Relaxed structures from a DFT study of an adlayer of PF3 on Al/Co-terminated CoAl(110)

They can include metastable forms and reference structures, such as a clean host or a free molecule. Learned potentials proposed many of the starting structures, and made any amorphous part.

A slab (Al32Co32F3P), relaxed in rev-vdW-DF2 with the first 32 atoms held:
68
Lattice="9.8332 0 0 -3.2777 9.2708 0 0 0 22.5" pbc="T T F"
Al 0 0 6
Co 2.458 0 6
Al 4.917 0 6
Co 7.375 0 6
Co -0.819 2.318 6
Al 1.639 2.318 6
Co 4.097 2.318 6
Al 6.555 2.318 6
Al -1.639 4.635 6
Co 0.819 4.635 6
Al 3.278 4.635 6
Co 5.736 4.635 6
Co -2.458 6.953 6
Al 0 6.953 6
Co 2.458 6.953 6
Al 4.917 6.953 6
Co 0.819 1.159 8.007
Al 3.278 1.159 8.007
Co 5.736 1.159 8.007
Al 8.194 1.159 8.007
Al 0 3.477 8.007
Co 2.458 3.477 8.007
Al 4.917 3.477 8.007
Co 7.375 3.477 8.007
Co -0.819 5.794 8.007
Al 1.639 5.794 8.007
Co 4.097 5.794 8.007
Al 6.555 5.794 8.007
Al -1.639 8.112 8.007
Co 0.819 8.112 8.007
Al 3.278 8.112 8.007
Co 5.736 8.112 8.007
Al 0.003 0.004 10.018
Co 2.458 0.001 9.994
Al 4.916 0.001 10.012
Co -0.818 2.318 9.994
Al 1.637 2.315 10.018
Co 4.095 2.317 9.994
Al 6.557 2.316 10.012
Al -1.638 4.635 10.012
Co 0.82 4.633 9.994
Al 3.275 4.631 10.036
Co 5.716 4.649 10.016
Co 2.478 6.938 10.014
Co -2.46 6.955 9.995
Al -0.002 6.954 10.012
Al 4.92 6.958 10.035
Co 4.1 9.27 9.995
Co 0.822 1.162 11.947
Co 5.736 1.157 11.938
Co 2.446 3.458 11.946
Co 7.377 3.475 11.925
Co -0.82 5.794 11.938
Co 0.817 8.114 11.926
Co 5.751 8.132 11.942
Al 3.279 1.15 12.148
Al 8.194 1.17 12.144
Al -0.009 3.475 12.147
Al 4.928 3.451 12.096
Al 1.611 5.799 12.095
Co 4.099 5.797 12.114
Al 6.58 5.789 12.098
Al -1.628 8.116 12.144
Al 3.262 8.132 12.097
P 4.084 5.776 14.158
F 4.843 4.637 14.971
F 2.712 5.665 14.958
F 4.668 6.996 14.99

A slab (Al32Co32F3P), relaxed in rev-vdW-DF2 with the first 32 atoms held:
68
Lattice="9.8332 0 0 -3.2777 9.2708 0 0 0 22.5" pbc="T T F"
Al 0 0 6
Co 2.458 0 6
Al 4.917 0 6
Co 7.375 0 6
Co -0.819 2.318 6
Al 1.639 2.318 6
Co 4.097 2.318 6
Al 6.555 2.318 6
Al -1.639 4.635 6
Co 0.819 4.635 6
Al 3.278 4.635 6
Co 5.736 4.635 6
Co -2.458 6.953 6
Al 0 6.953 6
Co 2.458 6.953 6
Al 4.917 6.953 6
Co 0.819 1.159 8.007
Al 3.278 1.159 8.007
Co 5.736 1.159 8.007
Al 8.194 1.159 8.007
Al 0 3.477 8.007
Co 2.458 3.477 8.007
Al 4.917 3.477 8.007
Co 7.375 3.477 8.007
Co -0.819 5.794 8.007
Al 1.639 5.794 8.007
Co 4.097 5.794 8.007
Al 6.555 5.794 8.007
Al -1.639 8.112 8.007
Co 0.819 8.112 8.007
Al 3.278 8.112 8.007
Co 5.736 8.112 8.007
Al 0.003 0.005 10.018
Co 2.458 0.001 9.994
Al 4.916 0.001 10.012
Co 7.378 -0.001 9.996
Co -0.819 2.318 9.994
Al 1.637 2.315 10.018
Co 4.095 2.318 9.994
Al 6.557 2.316 10.012
Al -1.638 4.635 10.012
Co 0.82 4.633 9.994
Al 3.274 4.631 10.037
Co 5.715 4.649 10.015
Co 2.478 6.938 10.015
Al -0.002 6.954 10.012
Al 4.92 6.958 10.034
Co 7.373 6.956 9.996
Co 0.822 1.162 11.948
Co 5.736 1.158 11.938
Co 2.445 3.458 11.946
Co 7.377 3.476 11.926
Co -0.82 5.795 11.938
Co 0.817 8.114 11.926
Co 5.75 8.132 11.942
Al 3.279 1.15 12.148
Al 8.194 1.17 12.144
Al -0.009 3.475 12.148
Al 4.928 3.452 12.096
Al 1.611 5.798 12.096
Co 4.099 5.798 12.113
Al 6.58 5.788 12.098
Al -1.629 8.116 12.144
Al 3.262 8.133 12.097
P 4.082 5.779 14.156
F 4.695 4.553 14.966
F 2.709 5.838 14.96
F 4.815 6.915 14.988

A slab (Al32Co32F6P2), relaxed in rev-vdW-DF2 with the first 32 atoms held:
72
Lattice="9.8332 0 0 -3.2777 9.2708 0 0 0 22.5" pbc="T T F"
Al 0 0 6
Co 2.458 0 6
Al 4.917 0 6
Co 7.375 0 6
Co -0.819 2.318 6
Al 1.639 2.318 6
Co 4.097 2.318 6
Al 6.555 2.318 6
Al -1.639 4.635 6
Co 0.819 4.635 6
Al 3.278 4.635 6
Co 5.736 4.635 6
Co -2.458 6.953 6
Al 0 6.953 6
Co 2.458 6.953 6
Al 4.917 6.953 6
Co 0.819 1.159 8.007
Al 3.278 1.159 8.007
Co 5.736 1.159 8.007
Al 8.194 1.159 8.007
Al 0 3.477 8.007
Co 2.458 3.477 8.007
Al 4.917 3.477 8.007
Co 7.375 3.477 8.007
Co -0.819 5.794 8.007
Al 1.639 5.794 8.007
Co 4.097 5.794 8.007
Al 6.555 5.794 8.007
Al -1.639 8.112 8.007
Co 0.819 8.112 8.007
Al 3.278 8.112 8.007
Co 5.736 8.112 8.007
Al 0.006 0.003 10.028
Co 2.458 0.003 9.99
Al 1.643 2.321 10.011
Co 4.098 2.315 9.988
Al 6.552 2.313 10.03
Co 8.996 2.33 10.011
Al -1.633 4.638 10.028
Co 0.819 4.638 9.99
Al 3.274 4.634 10.011
Co 5.753 4.619 10.011
Al 4.913 6.949 10.03
Al 0.004 6.956 10.011
Co 2.459 6.951 9.988
Co 7.357 6.966 10.011
Al 1.635 9.269 10.011
Co 4.115 9.255 10.011
Co 5.722 1.138 11.931
Co 0.836 1.181 11.928
Co 2.459 3.478 11.943
Co -0.803 5.816 11.928
Co 4.084 5.774 11.931
Co 0.821 8.114 11.943
Al 8.195 1.151 12.054
Al 0.027 3.485 12.096
Al 4.888 3.465 12.098
Co 7.378 3.476 12.114
Al 6.556 5.786 12.054
Al -1.611 8.12 12.096
Al 3.249 8.1 12.098
Co 5.739 8.112 12.114
Al 3.28 1.16 12.153
Al 1.641 5.796 12.153
P 7.368 3.421 14.159
P 5.73 8.056 14.159
F 7.833 2.105 14.927
F 6.195 6.74 14.926
F 6.017 3.623 14.972
F 8.245 4.432 15.007
F 4.379 8.259 14.972
F 6.606 9.068 15.007

A slab (Al32Co32F6P2), relaxed in rev-vdW-DF2 with the first 32 atoms held:
72
Lattice="9.8332 0 0 -3.2777 9.2708 0 0 0 22.5" pbc="T T F"
Al 0 0 6
Co 2.458 0 6
Al 4.917 0 6
Co 7.375 0 6
Co -0.819 2.318 6
Al 1.639 2.318 6
Co 4.097 2.318 6
Al 6.555 2.318 6
Al -1.639 4.635 6
Co 0.819 4.635 6
Al 3.278 4.635 6
Co 5.736 4.635 6
Co -2.458 6.953 6
Al 0 6.953 6
Co 2.458 6.953 6
Al 4.917 6.953 6
Co 0.819 1.159 8.007
Al 3.278 1.159 8.007
Co 5.736 1.159 8.007
Al 8.194 1.159 8.007
Al 0 3.477 8.007
Co 2.458 3.477 8.007
Al 4.917 3.477 8.007
Co 7.375 3.477 8.007
Co -0.819 5.794 8.007
Al 1.639 5.794 8.007
Co 4.097 5.794 8.007
Al 6.555 5.794 8.007
Al -1.639 8.112 8.007
Co 0.819 8.112 8.007
Al 3.278 8.112 8.007
Co 5.736 8.112 8.007
Co 2.458 0 10.031
Al 4.921 0.005 10.029
Co 7.375 0 9.991
Co -0.796 2.303 10.012
Al 1.643 2.322 10.029
Co 4.1 2.319 9.992
Al 6.557 2.322 10.01
Co 0.819 4.635 9.986
Al 3.282 4.636 10.009
Co 5.736 4.635 9.988
Al 8.19 4.634 10.009
Al -0.004 6.949 10.029
Al 4.915 6.948 10.01
Co 2.435 6.968 10.012
Co 7.372 6.951 9.992
Al 6.551 9.266 10.029
Co 5.75 1.182 11.94
Co 2.474 3.491 11.94
Co 7.374 3.478 11.928
Co -0.835 5.779 11.94
Co 4.098 5.792 11.928
Co 5.722 8.088 11.939
Co 0.823 1.157 12.104
Al 3.297 1.176 12.062
Al 8.179 1.166 12.093
Al -0.012 3.498 12.09
Al 1.651 5.772 12.089
Al -1.658 8.094 12.061
Co 0.815 8.112 12.104
Al 3.293 8.105 12.094
Al 4.927 3.493 12.153
Al 6.545 5.778 12.153
P 0.792 1.252 14.147
P 0.844 8.008 14.147
F 0.022 2.429 14.897
F 1.628 6.838 14.893
F 0.176 0.074 15.008
F 2.146 1.399 14.968
F -0.51 7.837 14.964
F 1.441 9.191 15.015

A slab (Al32Co32F6P2), relaxed in rev-vdW-DF2 with the first 32 atoms held:
72
Lattice="9.8332 0 0 -3.2777 9.2708 0 0 0 22.5" pbc="T T F"
Al 0 0 6
Co 2.458 0 6
Al 4.917 0 6
Co 7.375 0 6
Co -0.819 2.318 6
Al 1.639 2.318 6
Co 4.097 2.318 6
Al 6.555 2.318 6
Al -1.639 4.635 6
Co 0.819 4.635 6
Al 3.278 4.635 6
Co 5.736 4.635 6
Co -2.458 6.953 6
Al 0 6.953 6
Co 2.458 6.953 6
Al 4.917 6.953 6
Co 0.819 1.159 8.007
Al 3.278 1.159 8.007
Co 5.736 1.159 8.007
Al 8.194 1.159 8.007
Al 0 3.477 8.007
Co 2.458 3.477 8.007
Al 4.917 3.477 8.007
Co 7.375 3.477 8.007
Co -0.819 5.794 8.007
Al 1.639 5.794 8.007
Co 4.097 5.794 8.007
Al 6.555 5.794 8.007
Al -1.639 8.112 8.007
Co 0.819 8.112 8.007
Al 3.278 8.112 8.007
Co 5.736 8.112 8.007
Al 0.004 0.004 10.011
Co 7.357 0.013 10.012
Co -0.82 2.321 9.99
Al 1.635 2.316 10.01
Co 4.114 2.302 10.011
Al 6.561 2.321 10.028
Al -1.635 4.639 10.011
Co 0.819 4.633 9.989
Al 3.274 4.632 10.029
Co 5.718 4.648 10.011
Co 2.475 6.938 10.011
Co -2.459 6.956 9.99
Al -0.004 6.952 10.01
Al 4.922 6.956 10.028
Co -0.819 9.269 9.989
Al 1.635 9.267 10.029
Co 0.82 1.161 11.943
Co 2.444 3.457 11.931
Co 7.391 3.5 11.928
Co -0.819 5.797 11.943
Co 0.805 8.093 11.931
Co 5.752 8.135 11.928
Al 3.248 1.149 12.098
Co 5.738 1.16 12.115
Al 8.221 1.169 12.095
Al 4.917 3.47 12.053
Al 1.609 5.784 12.098
Co 4.099 5.795 12.115
Al 6.582 5.804 12.096
Al 3.278 8.106 12.053
Al 0.002 3.479 12.153
Al -1.637 8.114 12.153
P 5.731 1.11 14.16
P 4.085 5.742 14.16
F 4.521 4.418 14.93
F 2.947 9.077 14.931
F 4.378 1.286 14.974
F 6.587 2.142 15.005
F 2.738 5.973 14.971
F 4.981 6.737 15.008

A slab (Al32Co32F6P2), relaxed in rev-vdW-DF2 with the first 32 atoms held:
72
Lattice="9.8332 0 0 -3.2777 9.2708 0 0 0 22.5" pbc="T T F"
Al 0 0 6
Co 2.458 0 6
Al 4.917 0 6
Co 7.375 0 6
Co -0.819 2.318 6
Al 1.639 2.318 6
Co 4.097 2.318 6
Al 6.555 2.318 6
Al -1.639 4.635 6
Co 0.819 4.635 6
Al 3.278 4.635 6
Co 5.736 4.635 6
Co -2.458 6.953 6
Al 0 6.953 6
Co 2.458 6.953 6
Al 4.917 6.953 6
Co 0.819 1.159 8.007
Al 3.278 1.159 8.007
Co 5.736 1.159 8.007
Al 8.194 1.159 8.007
Al 0 3.477 8.007
Co 2.458 3.477 8.007
Al 4.917 3.477 8.007
Co 7.375 3.477 8.007
Co -0.819 5.794 8.007
Al 1.639 5.794 8.007
Co 4.097 5.794 8.007
Al 6.555 5.794 8.007
Al -1.639 8.112 8.007
Co 0.819 8.112 8.007
Al 3.278 8.112 8.007
Co 5.736 8.112 8.007
Co 2.437 0.015 10.012
Al 4.917 0 10.005
Co -0.798 2.303 10.009
Al 1.641 2.32 10.032
Co 4.093 2.32 9.992
Al 6.555 2.317 10.005
Al -1.639 4.636 10.005
Co 0.824 4.632 9.992
Al 3.277 4.634 10.032
Co 5.715 4.651 10.012
Co 2.479 6.938 10.009
Al -0.001 6.953 10.005
Al 4.918 6.955 10.032
Co 7.371 6.955 9.992
Co 4.101 9.268 9.992
Al 6.555 9.27 10.032
Co 5.736 1.158 11.934
Co 2.46 3.479 11.948
Co 7.374 3.477 11.91
Co -0.82 5.793 11.933
Co 0.819 8.113 11.91
Co 5.738 8.114 11.948
Al 3.306 1.146 12.098
Co 0.822 1.162 12.117
Al 8.165 1.176 12.096
Al -0.026 3.497 12.097
Al 4.938 3.453 12.099
Al 1.609 5.811 12.096
Co 4.099 5.797 12.117
Al 6.584 5.781 12.099
Al -1.617 8.088 12.098
Al 3.252 8.133 12.096
P 0.826 1.159 14.162
P 4.1 5.794 14.162
F 1.762 0.166 14.978
F 9.329 0.843 14.971
F 1.219 2.469 14.97
F 5.054 4.82 14.98
F 2.774 5.451 14.968
F 4.463 7.112 14.971

A slab (Al32Co32F9P3), relaxed in rev-vdW-DF2 with the first 32 atoms held:
76
Lattice="9.8332 0 0 -3.2777 9.2708 0 0 0 22.5" pbc="T T F"
Al 0 0 6
Co 2.458 0 6
Al 4.917 0 6
Co 7.375 0 6
Co -0.819 2.318 6
Al 1.639 2.318 6
Co 4.097 2.318 6
Al 6.555 2.318 6
Al -1.639 4.635 6
Co 0.819 4.635 6
Al 3.278 4.635 6
Co 5.736 4.635 6
Co -2.458 6.953 6
Al 0 6.953 6
Co 2.458 6.953 6
Al 4.917 6.953 6
Co 0.819 1.159 8.007
Al 3.278 1.159 8.007
Co 5.736 1.159 8.007
Al 8.194 1.159 8.007
Al 0 3.477 8.007
Co 2.458 3.477 8.007
Al 4.917 3.477 8.007
Co 7.375 3.477 8.007
Co -0.819 5.794 8.007
Al 1.639 5.794 8.007
Co 4.097 5.794 8.007
Al 6.555 5.794 8.007
Al -1.639 8.112 8.007
Co 0.819 8.112 8.007
Al 3.278 8.112 8.007
Co 5.736 8.112 8.007
Co 2.442 0.011 10.008
Co 7.354 0.011 10.006
Co -0.804 2.306 10.008
Al 1.642 2.323 10.021
Co 4.117 2.306 10.007
Al 6.555 2.322 10.025
Al 3.28 4.64 10.002
Co 5.739 4.633 9.985
Al 8.192 4.636 10.025
Co 0.802 4.651 10.007
Co -2.441 6.937 10.006
Al 0.004 6.955 10.024
Co 2.454 6.956 9.985
Al 4.914 6.95 10.003
Al 1.639 9.269 10.024
Al 6.553 9.268 10.022
Co 2.476 3.503 11.915
Co 7.378 3.481 11.935
Co 4.096 5.794 11.938
Co 0.822 8.117 11.935
Co 5.721 8.092 11.916
Al 8.19 1.145 12.049
Al 3.273 1.174 12.048
Al 0.014 3.478 12.047
Al -1.652 8.105 12.049
Co 0.821 1.162 12.117
Co 5.737 1.161 12.116
Al 4.906 3.505 12.101
Co -0.818 5.798 12.116
Al 1.668 5.794 12.1
Al 6.521 5.796 12.099
Al 3.29 8.081 12.099
P 0.791 1.123 14.164
P 5.71 1.133 14.162
P -0.835 5.763 14.162
F 4.325 1.051 14.942
F 9.243 1.233 14.947
F -0.432 4.436 14.943
F -1.942 9.123 14.949
F 1.567 2.207 15.014
F 6.312 2.337 14.998
F 7.659 6.036 14.97
F 0.088 6.746 14.997
F 3.152 9.24 14.97

A slab (Al32Co32F9P3), relaxed in rev-vdW-DF2 with the first 32 atoms held:
76
Lattice="9.8332 0 0 -3.2777 9.2708 0 0 0 22.5" pbc="T T F"
Al 0 0 6
Co 2.458 0 6
Al 4.917 0 6
Co 7.375 0 6
Co -0.819 2.318 6
Al 1.639 2.318 6
Co 4.097 2.318 6
Al 6.555 2.318 6
Al -1.639 4.635 6
Co 0.819 4.635 6
Al 3.278 4.635 6
Co 5.736 4.635 6
Co -2.458 6.953 6
Al 0 6.953 6
Co 2.458 6.953 6
Al 4.917 6.953 6
Co 0.819 1.159 8.007
Al 3.278 1.159 8.007
Co 5.736 1.159 8.007
Al 8.194 1.159 8.007
Al 0 3.477 8.007
Co 2.458 3.477 8.007
Al 4.917 3.477 8.007
Co 7.375 3.477 8.007
Co -0.819 5.794 8.007
Al 1.639 5.794 8.007
Co 4.097 5.794 8.007
Al 6.555 5.794 8.007
Al -1.639 8.112 8.007
Co 0.819 8.112 8.007
Al 3.278 8.112 8.007
Co 5.736 8.112 8.007
Al 0.002 0.002 9.999
Al 4.919 0.001 10.024
Co 7.375 0.001 9.989
Al 1.637 2.315 9.998
Co 4.1 2.314 9.983
Al 6.556 2.313 10.026
Co 8.99 2.336 10.007
Al -1.639 4.638 10.023
Co 0.816 4.637 9.983
Al 3.274 4.63 10.017
Co 5.734 4.636 10.032
Co -2.457 6.953 9.989
Al -0.005 6.952 10.026
Co 2.459 6.951 10.032
Al 4.92 6.958 10.025
Co -0.795 9.255 10.007
Co 5.733 1.149 11.944
Co 0.817 1.155 11.906
Co 2.45 3.464 11.927
Co -0.827 5.789 11.944
Co 5.754 8.137 11.936
Al 8.215 1.149 12.096
Al 3.249 1.181 12.085
Al 4.912 3.448 12.053
Al 0.031 3.457 12.085
Co 7.379 3.485 12.107
Al 1.614 5.78 12.052
Co 4.084 5.776 12.094
Al 6.548 5.822 12.063
Al -1.655 8.129 12.096
Co 0.825 8.117 12.106
Al 3.307 8.115 12.063
P 7.533 3.501 14.147
P 3.965 5.605 14.125
P 0.789 8.259 14.147
F 3.318 0.201 14.863
F -0.905 3.197 14.857
F 4.478 4.288 14.864
F 2.553 5.632 14.865
F 6.676 2.507 15.033
F 7.224 4.824 14.972
F 0.136 7.117 15.027
F 2.14 8.402 14.973
F 4.689 6.641 15.074

A slab (Al32Co32F9P3), relaxed in rev-vdW-DF2 with the first 32 atoms held:
76
Lattice="9.8332 0 0 -3.2777 9.2708 0 0 0 22.5" pbc="T T F"
Al 0 0 6
Co 2.458 0 6
Al 4.917 0 6
Co 7.375 0 6
Co -0.819 2.318 6
Al 1.639 2.318 6
Co 4.097 2.318 6
Al 6.555 2.318 6
Al -1.639 4.635 6
Co 0.819 4.635 6
Al 3.278 4.635 6
Co 5.736 4.635 6
Co -2.458 6.953 6
Al 0 6.953 6
Co 2.458 6.953 6
Al 4.917 6.953 6
Co 0.819 1.159 8.007
Al 3.278 1.159 8.007
Co 5.736 1.159 8.007
Al 8.194 1.159 8.007
Al 0 3.477 8.007
Co 2.458 3.477 8.007
Al 4.917 3.477 8.007
Co 7.375 3.477 8.007
Co -0.819 5.794 8.007
Al 1.639 5.794 8.007
Co 4.097 5.794 8.007
Al 6.555 5.794 8.007
Al -1.639 8.112 8.007
Co 0.819 8.112 8.007
Al 3.278 8.112 8.007
Co 5.736 8.112 8.007
Al 0.004 0.002 10.024
Co 2.454 0.002 9.985
Al 1.639 2.316 10.024
Co 4.076 2.329 10.006
Al 6.553 2.314 10.022
Co 8.997 2.328 10.008
Al -1.636 4.64 10.021
Co 0.839 4.624 10.007
Al 3.278 4.639 10.025
Co 5.752 4.623 10.008
Al 0.003 6.957 10.002
Co 2.462 6.95 9.986
Al 4.915 6.953 10.025
Co 7.357 6.968 10.007
Al 1.637 9.268 10.003
Co 4.115 9.255 10.006
Co 5.722 1.139 11.916
Co 0.822 1.164 11.935
Co -0.801 5.82 11.914
Co 4.101 5.798 11.935
Co 0.819 8.111 11.938
Al 8.182 1.151 12.049
Al -0.004 3.491 12.047
Al 4.913 3.462 12.049
Al 6.57 5.795 12.048
Al 3.29 1.127 12.099
Co 2.46 3.479 12.117
Co 7.377 3.48 12.117
Al 1.629 5.822 12.101
Al -1.609 8.112 12.1
Al 3.244 8.113 12.1
Co 5.738 8.115 12.116
P 2.433 3.449 14.162
P 7.348 3.441 14.164
P 5.724 8.083 14.162
F 7.891 2.169 14.949
F 1.049 3.362 14.943
F 5.968 3.554 14.948
F 6.131 6.758 14.944
F 3.157 2.287 14.969
F 8.127 4.523 15.013
F 3.033 4.655 14.998
F 4.385 8.354 14.971
F -3.188 9.069 14.995

A slab (Al32Co32F9P3), relaxed in rev-vdW-DF2 with the first 32 atoms held:
76
Lattice="9.8332 0 0 -3.2777 9.2708 0 0 0 22.5" pbc="T T F"
Al 0 0 6
Co 2.458 0 6
Al 4.917 0 6
Co 7.375 0 6
Co -0.819 2.318 6
Al 1.639 2.318 6
Co 4.097 2.318 6
Al 6.555 2.318 6
Al -1.639 4.635 6
Co 0.819 4.635 6
Al 3.278 4.635 6
Co 5.736 4.635 6
Co -2.458 6.953 6
Al 0 6.953 6
Co 2.458 6.953 6
Al 4.917 6.953 6
Co 0.819 1.159 8.007
Al 3.278 1.159 8.007
Co 5.736 1.159 8.007
Al 8.194 1.159 8.007
Al 0 3.477 8.007
Co 2.458 3.477 8.007
Al 4.917 3.477 8.007
Co 7.375 3.477 8.007
Co -0.819 5.794 8.007
Al 1.639 5.794 8.007
Co 4.097 5.794 8.007
Al 6.555 5.794 8.007
Al -1.639 8.112 8.007
Co 0.819 8.112 8.007
Al 3.278 8.112 8.007
Co 5.736 8.112 8.007
Al 0.003 0.004 10.002
Al 4.914 0 10.025
Co 7.357 0.015 10.007
Al 1.636 2.314 10.003
Co 4.115 2.302 10.006
Al 6.559 2.319 10.024
Co 9.01 2.32 9.985
Al -1.638 4.633 10.024
Co 0.798 4.647 10.006
Al 3.275 4.632 10.022
Co 5.719 4.646 10.008
Co -2.438 6.941 10.007
Co 2.474 6.941 10.008
Al 0 6.957 10.024
Al 4.92 6.958 10.02
Co -0.816 9.268 9.986
Co 0.819 1.159 11.938
Co 2.444 3.457 11.916
Co 7.377 3.481 11.935
Co 0.823 8.116 11.935
Co 5.754 8.138 11.914
Al 4.904 3.469 12.049
Al 1.635 5.78 12.049
Al 6.551 5.809 12.047
Al 3.292 8.113 12.048
Al 3.244 1.16 12.1
Co 5.738 1.163 12.116
Al 8.224 1.159 12.1
Al 0.012 3.445 12.099
Co -0.818 5.796 12.116
Co 4.099 5.798 12.117
Al -1.649 8.14 12.101
P 5.726 1.132 14.162
P -0.845 5.766 14.162
P 4.069 5.76 14.164
F 4.603 4.484 14.95
F 7.605 5.672 14.943
F 2.69 5.883 14.947
F 2.869 9.083 14.945
F 4.384 1.391 14.972
F 6.638 2.127 14.993
F -0.115 4.609 14.969
F 4.855 6.838 15.013
F -0.252 6.976 14.998

A slab (Al32Co32F12P4), relaxed in rev-vdW-DF2 with the first 32 atoms held:
80
Lattice="9.8332 0 0 -3.2777 9.2708 0 0 0 22.5" pbc="T T F"
Al 0 0 6
Co 2.458 0 6
Al 4.917 0 6
Co 7.375 0 6
Co -0.819 2.318 6
Al 1.639 2.318 6
Co 4.097 2.318 6
Al 6.555 2.318 6
Al -1.639 4.635 6
Co 0.819 4.635 6
Al 3.278 4.635 6
Co 5.736 4.635 6
Co -2.458 6.953 6
Al 0 6.953 6
Co 2.458 6.953 6
Al 4.917 6.953 6
Co 0.819 1.159 8.007
Al 3.278 1.159 8.007
Co 5.736 1.159 8.007
Al 8.194 1.159 8.007
Al 0 3.477 8.007
Co 2.458 3.477 8.007
Al 4.917 3.477 8.007
Co 7.375 3.477 8.007
Co -0.819 5.794 8.007
Al 1.639 5.794 8.007
Co 4.097 5.794 8.007
Al 6.555 5.794 8.007
Al -1.639 8.112 8.007
Co 0.819 8.112 8.007
Al 3.278 8.112 8.007
Co 5.736 8.112 8.007
Co 2.442 0.011 10.002
Co 7.358 0.011 10.002
Co -0.803 2.305 10.002
Al 1.641 2.32 10.017
Co 4.114 2.305 10.002
Al 6.557 2.32 10.017
Al -1.639 4.634 10.018
Co 0.803 4.646 10.002
Al 3.278 4.634 10.018
Co 5.719 4.646 10.002
Co -2.442 6.94 10.002
Co 2.475 6.94 10.002
Al 0.002 6.955 10.017
Al 4.919 6.955 10.017
Al -3.278 9.27 10.018
Al 1.639 9.27 10.018
Co 2.462 3.481 11.924
Co 7.379 3.481 11.924
Co 0.824 8.116 11.924
Co 5.74 8.116 11.924
Al 3.273 1.158 12.046
Al 8.19 1.159 12.046
Al 0.003 3.471 12.045
Al 4.919 3.471 12.045
Al 1.635 5.794 12.045
Al 6.551 5.794 12.046
Al -1.636 8.107 12.046
Al 3.281 8.107 12.045
Co 0.822 1.16 12.119
Co 5.738 1.16 12.119
Co -0.817 5.795 12.119
Co 4.1 5.795 12.119
P 0.787 1.113 14.164
P 5.704 1.112 14.164
P -0.849 5.747 14.164
P 4.065 5.747 14.164
F 4.322 1.208 14.944
F 9.239 1.213 14.944
F -0.293 4.478 14.944
F 4.616 4.476 14.944
F 2.683 5.844 14.943
F 7.602 5.839 14.945
F -1.941 9.114 14.946
F 2.978 9.113 14.945
F 1.557 2.2 15.016
F 6.472 2.199 15.017
F -0.083 6.836 15.016
F 4.834 6.833 15.017

A slab (Al32Co32F12P4), relaxed in rev-vdW-DF2 with the first 32 atoms held:
80
Lattice="9.8332 0 0 -3.2777 9.2708 0 0 0 22.5" pbc="T T F"
Al 0 0 6
Co 2.458 0 6
Al 4.917 0 6
Co 7.375 0 6
Co -0.819 2.318 6
Al 1.639 2.318 6
Co 4.097 2.318 6
Al 6.555 2.318 6
Al -1.639 4.635 6
Co 0.819 4.635 6
Al 3.278 4.635 6
Co 5.736 4.635 6
Co -2.458 6.953 6
Al 0 6.953 6
Co 2.458 6.953 6
Al 4.917 6.953 6
Co 0.819 1.159 8.007
Al 3.278 1.159 8.007
Co 5.736 1.159 8.007
Al 8.194 1.159 8.007
Al 0 3.477 8.007
Co 2.458 3.477 8.007
Al 4.917 3.477 8.007
Co 7.375 3.477 8.007
Co -0.819 5.794 8.007
Al 1.639 5.794 8.007
Co 4.097 5.794 8.007
Al 6.555 5.794 8.007
Al -1.639 8.112 8.007
Co 0.819 8.112 8.007
Al 3.278 8.112 8.007
Co 5.736 8.112 8.007
Al 0.002 0.003 10.011
Co 2.458 0 9.98
Co 7.375 0 10.03
Co -0.82 2.318 9.98
Al 1.637 2.316 10.018
Co 4.097 2.318 10.03
Al 6.557 2.32 10.018
Co 0.819 4.636 10.03
Al 3.28 4.638 10.011
Co 5.736 4.636 9.98
Al 8.192 4.633 10.011
Co -2.458 6.953 10.03
Al 0.002 6.955 10.018
Co 2.458 6.953 9.98
Al 4.915 6.951 10.018
Al 1.637 9.268 10.011
Co 0.81 1.146 11.935
Co 7.384 3.489 11.935
Co 4.088 5.782 11.935
Co 0.828 8.125 11.935
Al 3.242 1.162 12.048
Al 8.179 1.192 12.048
Al 0.015 3.444 12.048
Al 4.952 3.473 12.048
Al 1.624 5.827 12.048
Al 6.52 5.798 12.048
Al -1.603 8.109 12.048
Al 3.293 8.079 12.048
Co 5.717 1.132 12.095
Co 2.478 3.504 12.095
Co -0.839 5.767 12.095
Co 5.755 8.139 12.095
P 5.556 0.905 14.118
P 2.64 3.734 14.118
P -1 5.538 14.118
P 5.916 8.366 14.118
F 8.705 0.438 14.83
F 4.127 0.919 14.829
F 4.069 3.723 14.828
F -0.511 4.196 14.828
F 2.151 5.077 14.828
F 7.404 5.55 14.829
F -2.489 8.353 14.83
F 2.765 8.833 14.829
F 6.266 1.908 15.108
F 1.932 2.732 15.11
F -0.291 6.542 15.109
F 5.206 7.363 15.108
